Relaxed structures: P-3m1 La2O3(01-11) on I4/mmm Ba4As2O(001)

3 cells of La2O3(01-11) on 3 of Ba4As2O(001), with [11-2-3] along [1-10]; the film is strained by +1.1% and −4.5% in the plane and +3.3% along its normal. The learned potential PET-MAD placed the film on the substrate, for up to three pairs of terminations. DFT then relaxed up to 6 Å on each side of the interface, with the rest of the substrate held and the rest of the film rigid, and the same atoms of each slab alone.

The interface (18 As, 36 Ba, 42 La and 72 O atoms), relaxed in r2SCAN+rVV10:
168
Lattice="5.1361 5.1361 0 -10.2722 5.1361 0 0 0 60.48" pbc="T T F"
Ba 0.001 0.014 7.374
Ba -5.135 5.15 7.374
Ba 0.001 5.15 7.374
As -2.571 2.566 8.107
As 2.565 2.566 8.107
As -2.571 7.702 8.107
O 0.003 0.004 9.938
O -5.133 5.14 9.938
O 0.003 5.14 9.938
Ba -7.707 5.139 10.35
Ba -2.571 5.139 10.35
Ba 2.565 5.139 10.35
Ba -5.139 2.574 10.354
Ba -0.003 2.574 10.354
Ba -5.139 7.71 10.354
As -2.568 2.568 12.844
As 2.568 2.568 12.844
As -2.568 7.704 12.844
Ba 0 0 13.522
Ba -5.136 5.136 13.522
Ba 0 5.136 13.522
Ba -2.568 2.568 16.104
Ba 2.568 2.568 16.104
Ba -2.568 7.704 16.104
As 0 0 16.782
As -5.136 5.136 16.782
As 0 5.136 16.782
Ba -5.136 2.568 19.124
O -2.568 2.568 19.124
Ba 0 2.568 19.124
O 2.568 2.568 19.124
Ba -7.704 5.136 19.124
Ba -2.568 5.136 19.124
Ba 2.568 5.136 19.124
Ba -5.136 7.704 19.124
O -2.568 7.704 19.124
As 0 0 21.465
As -5.136 5.136 21.465
As 0 5.136 21.465
Ba -2.568 2.568 22.143
Ba 2.568 2.568 22.143
Ba -2.568 7.704 22.143
Ba 0 0 24.725
Ba -5.136 5.136 24.725
Ba 0 5.136 24.725
As -2.568 2.568 25.404
As 2.568 2.568 25.404
As -2.568 7.704 25.404
Ba -5.201 2.614 27.629
Ba 2.563 5.224 27.62
Ba -5.037 7.717 27.645
Ba -2.509 5.061 27.655
O 0.025 5.16 27.654
O -5.112 5.182 27.946
O -5.16 10.242 28.016
Ba 0.068 2.603 28.09
Ba -7.702 5.238 28.18
As -2.642 2.596 29.983
As -2.442 7.64 30.126
As 2.421 2.537 30.509
Ba -4.73 5.075 30.644
Ba 4.69 4.867 30.734
Ba 0.024 5.641 30.808
O -4.818 8.359 32.837
O -3.375 4.79 32.931
O -1.402 1.129 33.047
O -0.419 5.851 33.422
La -1.406 3.442 33.533
La -2.97 7.046 33.459
La -6.724 7.308 33.761
La -9.734 5.332 33.914
O -7.306 4.808 34.123
O 1.183 2.792 34.236
La 1.87 5.391 34.207
La -5.055 3.923 34.29
O -3.242 2.522 34.834
O -4.85 6.191 34.773
O 3.775 4.173 34.973
O -2.428 7.385 35.792
O -0.986 3.924 35.898
O -9.485 5.616 36.154
La 0.998 2.743 36.712
La -0.737 6.1 36.726
O -5.086 3.856 36.793
La -7.532 4.516 36.764
O 1.669 5.389 36.823
La -2.75 2.932 37.142
La -4.44 6.418 37.073
O -6.85 7.086 37.148
La 4.086 4.588 37.256
O -0.925 1.741 37.948
O -2.571 5.185 37.911
O -4.232 8.564 37.931
O 1.396 3.121 39.052
O -7.164 4.833 39.052
O -0.316 6.545 39.052
La -5.269 3.624 39.813
La 1.579 5.336 39.813
La -6.981 7.048 39.813
O -2.863 2.862 40.029
O 3.986 4.574 40.029
O -4.575 6.286 40.029
La -0.457 2.099 40.234
La -2.169 5.523 40.234
La -3.881 8.947 40.234
O -0.274 4.313 41
O -8.835 6.025 41
O -1.986 7.737 41
O -4.881 3.937 42.117
O 1.967 5.649 42.117
O -6.593 7.361 42.117
La -2.985 2.728 42.878
La 3.863 4.44 42.878
La -4.697 6.152 42.878
O -0.579 1.966 43.094
O -2.291 5.39 43.094
O -4.003 8.814 43.094
La 0.114 4.627 43.299
La -8.446 6.339 43.299
La -1.598 8.051 43.299
O 2.009 3.417 44.065
O -6.551 5.129 44.065
O 0.297 6.841 44.065
O -2.597 3.04 45.182
O 4.251 4.752 45.182
O -4.309 6.464 45.182
La -0.702 1.831 45.943
La -2.414 5.255 45.943
La -4.126 8.679 45.943
O -0.008 4.494 46.159
O -8.568 6.205 46.159
O -1.72 7.918 46.159
La 2.397 3.73 46.364
La -6.163 5.442 46.364
La 0.685 7.154 46.364
O -4.268 4.232 47.13
O 2.58 5.944 47.13
O -5.98 7.656 47.13
O -0.312 2.177 48.226
O -2.024 5.601 48.226
O -3.736 9.025 48.226
La -0.149 4.397 48.959
La -8.709 6.109 48.959
La -1.861 7.822 48.959
O 2.247 3.646 49.328
O -6.314 5.358 49.328
O 0.535 7.071 49.328
La -2.175 1.169 49.464
La -3.887 4.593 49.464
La -5.599 8.017 49.464
O -1.975 3.411 50.16
O 4.873 5.123 50.16
O -3.687 6.835 50.16
O 0.17 4.749 51.233
O -8.39 6.461 51.233
O -1.542 8.173 51.233
La 2.043 3.535 51.939
La -6.517 5.247 51.939
La 0.331 6.96 51.939
O -4.15 4.383 52.051
O 2.698 6.095 52.051
O -5.862 7.807 52.051
La 0.065 0.392 52.464
La -1.647 3.816 52.464
La -3.359 7.24 52.464
O 0.246 2.61 53.114
O -8.314 4.322 53.114
O -1.466 6.034 53.114

The strained slab of P-3m1 La2O3(01-11) alone (42 La and 63 O atoms), relaxed in r2SCAN+rVV10:
105
Lattice="5.1361 5.1361 0 -10.2722 5.1361 0 0 0 33.6" pbc="T T F"
O -1.448 1.302 6.742
O -3.161 4.726 6.741
O -4.874 8.149 6.741
La -1.281 3.51 7.408
La -9.842 5.221 7.407
La -2.993 6.934 7.407
O 1.226 2.972 7.798
O -7.334 4.682 7.798
O -0.486 6.394 7.798
La -4.975 3.793 7.916
La 1.873 5.505 7.917
La -6.688 7.216 7.917
O -3.099 2.586 8.633
O 3.75 4.297 8.634
O -4.811 6.009 8.633
O -0.926 3.938 9.703
O -9.486 5.65 9.702
O -2.638 7.362 9.702
La 0.973 2.755 10.418
La -7.587 4.466 10.418
La -0.74 6.179 10.418
O -5.156 3.702 10.559
O 1.692 5.415 10.559
O -6.868 7.125 10.559
La -2.757 2.939 10.914
La 4.091 4.651 10.915
La -4.469 6.363 10.914
O -0.887 1.74 11.662
O -2.599 5.164 11.662
O -4.311 8.588 11.662
O 1.377 3.124 12.761
O -7.183 4.836 12.761
O -0.335 6.548 12.761
La -5.288 3.627 13.522
La 1.56 5.339 13.522
La -7 7.051 13.522
O -2.882 2.865 13.738
O 3.966 4.577 13.738
O -4.594 6.289 13.738
La -0.477 2.102 13.943
La -2.189 5.526 13.943
La -3.901 8.95 13.943
O -0.293 4.316 14.709
O -8.854 6.028 14.709
O -2.005 7.74 14.709
O -4.9 3.939 15.826
O 1.948 5.651 15.826
O -6.612 7.363 15.826
La -3.004 2.73 16.587
La 3.844 4.442 16.587
La -4.716 6.154 16.587
O -0.598 1.968 16.803
O -2.31 5.393 16.803
O -4.022 8.816 16.803
La 0.095 4.629 17.008
La -8.465 6.341 17.008
La -1.617 8.053 17.008
O 1.99 3.419 17.774
O -6.57 5.131 17.774
O 0.278 6.843 17.774
O -2.616 3.043 18.891
O 4.232 4.755 18.891
O -4.329 6.467 18.891
La -0.721 1.834 19.652
La -2.433 5.258 19.652
La -4.145 8.682 19.652
O -0.027 4.496 19.868
O -8.587 6.208 19.868
O -1.739 7.92 19.868
La 2.378 3.733 20.073
La -6.182 5.445 20.073
La 0.666 7.157 20.073
O -4.287 4.235 20.839
O 2.561 5.947 20.839
O -5.999 7.659 20.839
O -0.331 2.18 21.935
O -2.044 5.604 21.935
O -3.756 9.028 21.935
La -0.168 4.4 22.668
La -8.728 6.112 22.668
La -1.88 7.824 22.668
O 2.228 3.649 23.038
O -6.333 5.361 23.038
O 0.516 7.073 23.038
La -2.194 1.172 23.173
La -3.906 4.596 23.173
La -5.618 8.02 23.173
O -1.995 3.414 23.869
O 4.854 5.126 23.869
O -3.707 6.838 23.869
O 0.151 4.751 24.942
O -8.409 6.463 24.942
O -1.561 8.175 24.942
La 2.024 3.538 25.648
La -6.536 5.25 25.648
La 0.312 6.962 25.648
O -4.169 4.385 25.76
O 2.679 6.097 25.76
O -5.881 7.809 25.76
La 0.046 0.395 26.173
La -1.666 3.819 26.173
La -3.379 7.243 26.173
O 0.227 2.612 26.823
O -8.333 4.324 26.823
O -1.485 6.037 26.823
